Relaxed structures: CsRbVF2Br4

In CsRbVF2Br4, every Rb atom was replaced by Na, K or Tl. Each began in the structure of CsRbVF2Br4, and the atoms and the lattice relaxed within its symmetry.

CsNaVF2Br4 (I-4m2), spin-polarized, unstable to distortion according to a learned potential, relaxed in PBEsol (VASP):
{"group": "I-4m2", "cell": {"a": 7.467, "c": 9.144}, "sites": [["Br", "8g", 0.2376, 0.2376, 0], ["Cs", "2c", 0, 0.5, 0.25], ["F", "4e", 0, 0, 0.1934], ["Na", "2d", 0, 0.5, 0.75], ["V", "2a", 0, 0, 0]]}

CsNaVF2Br4 (I-4m2), spin-polarized, unstable to distortion according to a learned potential, relaxed in r2SCAN (VASP):
{"group": "I-4m2", "cell": {"a": 7.563, "c": 9.239}, "sites": [["Br", "8g", 0.2364, 0.2364, 0], ["Cs", "2c", 0, 0.5, 0.25], ["F", "4e", 0, 0, 0.1918], ["Na", "2d", 0, 0.5, 0.75], ["V", "2a", 0, 0, 0]]}

CsKVF2Br4 (I-4m2), spin-polarized, unstable to distortion according to a learned potential, relaxed in PBEsol (VASP):
{"group": "I-4m2", "cell": {"a": 7.504, "c": 9.473}, "sites": [["Br", "8g", 0.2364, 0.2364, 0], ["Cs", "2c", 0, 0.5, 0.25], ["F", "4e", 0, 0, 0.1869], ["K", "2d", 0, 0.5, 0.75], ["V", "2a", 0, 0, 0]]}

CsKVF2Br4 (I-4m2), spin-polarized, unstable to distortion according to a learned potential, relaxed in r2SCAN (VASP):
{"group": "I-4m2", "cell": {"a": 7.592, "c": 9.564}, "sites": [["Br", "8g", 0.2355, 0.2355, 0], ["Cs", "2c", 0, 0.5, 0.25], ["F", "4e", 0, 0, 0.1855], ["K", "2d", 0, 0.5, 0.75], ["V", "2a", 0, 0, 0]]}

CsTlVF2Br4 (I-4m2), spin-polarized, unstable to distortion according to a learned potential, relaxed in PBEsol (VASP):
{"group": "I-4m2", "cell": {"a": 7.488, "c": 9.283}, "sites": [["Br", "8g", 0.2369, 0.2369, 0], ["Cs", "2c", 0, 0.5, 0.25], ["F", "4e", 0, 0, 0.1905], ["Tl", "2d", 0, 0.5, 0.75], ["V", "2a", 0, 0, 0]]}

CsTlVF2Br4 (I-4m2), spin-polarized, unstable to distortion according to a learned potential, relaxed in r2SCAN (VASP):
{"group": "I-4m2", "cell": {"a": 7.578, "c": 9.505}, "sites": [["Br", "8g", 0.2359, 0.2359, 0], ["Cs", "2c", 0, 0.5, 0.25], ["F", "4e", 0, 0, 0.1866], ["Tl", "2d", 0, 0.5, 0.75], ["V", "2a", 0, 0, 0]]}

CsKVF2Br4 (I-4m2), held on the lattice of CsRbVF2Br4, spin-polarized, relaxed in HSE06 (VASP):
{"group": "I-4m2", "cell": {"a": 7.749, "c": 9.891}, "sites": [["Br", "8g", 0.2302, 0.2302, 0], ["Cs", "2c", 0, 0.5, 0.25], ["F", "4e", 0, 0, 0.1781], ["K", "2d", 0, 0.5, 0.75], ["V", "2a", 0, 0, 0]]}

CsKVF2Br4 (I-4m2), held on the lattice of CsRbVF2Br4, spin-polarized, relaxed in PBEsol (VASP):
{"group": "I-4m2", "cell": {"a": 7.535, "c": 9.661}, "sites": [["Br", "8g", 0.2356, 0.2356, 0], ["Cs", "2c", 0, 0.5, 0.25], ["F", "4e", 0, 0, 0.1833], ["K", "2d", 0, 0.5, 0.75], ["V", "2a", 0, 0, 0]]}

CsKVF2Br4 (I-4m2), held on the lattice of CsRbVF2Br4, spin-polarized, relaxed in r2SCAN (VASP):
{"group": "I-4m2", "cell": {"a": 7.619, "c": 9.788}, "sites": [["Br", "8g", 0.2348, 0.2348, 0], ["Cs", "2c", 0, 0.5, 0.25], ["F", "4e", 0, 0, 0.1813], ["K", "2d", 0, 0.5, 0.75], ["V", "2a", 0, 0, 0]]}
